Relaxed structures from a DFT study of an adlayer of MeCp on Al/Sc-terminated Al3Sc(111)

They can include metastable forms and reference structures, such as a clean host or a free molecule. Learned potentials proposed many of the starting structures, and made any amorphous part.

A slab (Al84C48H56Sc28), relaxed in rev-vdW-DF2 with the first 56 atoms held:
216
Lattice="15.3199 0 0 -7.66 13.2674 0 0 0 27.5" pbc="T T F"
Sc 0 0 6
Al 7.66 0 6
Al 2.736 0.948 6
Al 10.396 0.948 6
Sc 5.471 1.895 6
Al 13.131 1.895 6
Al 0.547 2.843 6
Al 8.207 2.843 6
Al 3.283 3.791 6
Sc 10.943 3.791 6
Al -1.641 4.738 6
Al 6.019 4.738 6
Sc 1.094 5.686 6
Al 8.754 5.686 6
Al -3.83 6.634 6
Al 3.83 6.634 6
Al -1.094 7.581 6
Sc 6.566 7.581 6
Al 1.641 8.529 6
Al 9.301 8.529 6
Sc -3.283 9.477 6
Al 4.377 9.477 6
Al -0.547 10.424 6
Al 7.113 10.424 6
Al -5.471 11.372 6
Sc 2.189 11.372 6
Al -2.736 12.32 6
Al 4.924 12.32 6
Al 6.019 0.316 8.364
Al 13.678 0.316 8.364
Al 1.094 1.264 8.364
Sc 8.754 1.264 8.364
Al 3.83 2.211 8.364
Al 11.49 2.211 8.364
Sc -1.094 3.159 8.364
Al 6.566 3.159 8.364
Al 1.641 4.107 8.364
Al 9.301 4.107 8.364
Sc 4.377 5.054 8.364
Al 12.037 5.054 8.364
Al -0.547 6.002 8.364
Al 7.113 6.002 8.364
Al 2.189 6.95 8.364
Sc 9.848 6.95 8.364
Al -2.736 7.897 8.364
Al 4.924 7.897 8.364
Sc 0 8.845 8.364
Al 7.66 8.845 8.364
Al -4.924 9.793 8.364
Al 2.736 9.793 8.364
Al -2.189 10.74 8.364
Sc 5.471 10.74 8.364
Al 0.547 11.688 8.364
Al 8.207 11.688 8.364
Sc -4.377 12.636 8.364
Al 3.283 12.636 8.364
Sc 12.023 0.655 10.648
Sc 2.232 2.52 10.692
Sc 7.684 4.454 10.737
Sc -2.149 6.278 10.723
Al -1.702 9.161 10.736
Sc 8.727 10.095 10.698
Sc -1.095 11.999 10.728
Al 4.366 0.595 10.843
Al -0.527 1.543 10.807
Al 7.086 1.6 10.763
Al 9.834 2.518 10.84
Al 12.55 3.441 10.775
Al 4.949 3.481 10.802
Al 0.051 4.393 10.813
Al 2.738 5.405 10.768
Al 10.434 5.386 10.836
Al 5.466 6.324 10.8
Al 0.552 7.24 10.78
Al 8.233 7.29 10.753
Al -4.358 8.237 10.764
Sc 3.309 8.262 10.793
Al 6.033 9.206 10.791
Al 1.085 10.122 10.81
Al -3.854 11.011 10.771
Al 6.568 12.042 10.834
Al -6.066 12.913 10.75
Al 1.657 12.951 10.79
Al 3.863 11.084 10.906
Al 7.649 0.126 12.982
Al 2.572 0.799 13.024
Al 3.285 3.909 13.01
Al -1.629 4.564 12.983
Al 1.507 8.479 12.996
Al -2.847 12.116 13.05
Al 10.376 0.906 13.111
Al 13.202 1.846 13.141
Al 0.555 2.669 13.1
Al 8.164 2.779 13.127
Al 6 4.753 13.121
Al 8.806 5.809 13.067
Al 3.861 6.597 13.137
Al -3.789 6.821 13.063
Al -1.21 7.75 13.085
Al 9.373 8.53 13.099
Al -5.567 11.416 13.149
Al 4.979 12.433 13.142
Al -0.621 10.396 13.199
Al 7.07 10.539 13.203
Sc 6.609 7.607 13.269
Al 4.443 9.601 13.433
Sc 2.083 11.339 13.374
Sc 5.346 1.877 13.463
Sc 10.91 3.809 13.52
Sc 1.002 5.67 13.484
Sc -3.409 9.502 14.313
Sc -0.006 0.055 14.408
H -0.994 11.334 15
H 2.298 10.043 15.15
C 3.839 1.061 15.229
H 2.868 3.07 15.25
H 5.665 7.417 15.221
C 0.079 11.06 15.196
H 2.96 0.413 15.253
C 3.786 2.49 15.296
C 3.408 9.984 15.289
H -1.37 4.452 15.374
C -0.451 5.023 15.386
C 10.105 5.164 15.445
H 9.518 6.081 15.439
C -0.337 6.44 15.442
H -1.171 7.141 15.431
H 0.787 13.197 15.462
C 11.521 5.071 15.574
H -3.112 5.913 15.581
C 5.137 0.658 15.683
C 9.561 3.872 15.694
C 0.824 4.476 15.72
C 6.682 7.302 15.655
H 3.416 7.753 15.717
C 5.038 2.941 15.794
H 8.5 3.679 15.796
C 1.004 6.753 15.792
H 9.202 9.919 15.755
C 0.775 12.18 15.841
H 10.336 0.822 15.938
H 1.013 3.418 15.876
C 11.823 3.725 15.924
H 3.839 12.111 15.941
H -2.205 12.905 15.879
C 10.623 2.988 16.03
H 5.282 3.967 16.048
H 6.776 5.074 15.962
C 1.71 5.541 16.016
H 3.896 5.659 16.05
H 1.389 7.745 16.005
H -0.288 9.004 16.025
H 12.831 0.381 16.076
C 5.847 1.817 16.077
C 3.665 8.747 16.074
C -5.079 9.803 16.051
H -4.287 11.894 16.107
H 7.996 1.723 16.207
H 12.789 3.317 16.206
C 0.179 9.972 16.172
C 3.909 11.053 16.174
C 13.872 0.239 16.337
C 7.04 6.069 16.313
H 7.025 9.415 16.329
C -4.124 10.833 16.253
H 6.455 11.292 16.254
H 10.355 7.613 16.436
C -4.462 8.574 16.395
C 6.896 12.267 16.421
C 7.225 8.355 16.468
C -0.514 1.268 16.621
C 10.541 1.631 16.658
H -0.733 2.331 16.696
C 3.037 5.427 16.701
C -2.928 10.237 16.721
C -3.143 8.836 16.849
C -7.078 12.538 16.77
C 0.734 0.67 16.943
C 7.12 1.845 16.852
H -2.024 10.76 17.029
H -6.319 11.794 16.992
H 3.185 4.417 17.104
C 1.227 11.768 17.079
H 11.487 1.398 17.164
C 4.267 9.06 17.265
C 0.861 10.392 17.291
C 4.411 10.498 17.317
H 9.751 1.604 17.421
H 2.039 2.362 17.394
H 7.223 2.795 17.397
C 7.823 6.372 17.421
H -2.506 6.836 17.416
H 3.076 6.13 17.544
C 7.926 7.797 17.535
H 2.8 0.77 17.607
H 7.143 1.019 17.578
H -1.245 8.081 17.621
C 1.855 1.322 17.695
C -2.323 7.888 17.674
H 1.776 12.378 17.796
H 5.129 7.21 17.992
H 8.297 5.652 18.09
H 4.866 11.041 18.147
C 4.682 8.14 18.371
H 1.073 8.528 18.363
C 1.143 9.612 18.537
H 8.519 9.624 18.513
H -2.614 8.008 18.733
C 8.559 8.536 18.671
H 1.59 1.343 18.766
H 9.617 8.263 18.818
H 2.15 9.829 18.921
H 3.82 7.873 19.008
H 5.426 8.623 19.02
H 0.423 9.868 19.333
H 8.038 8.316 19.62
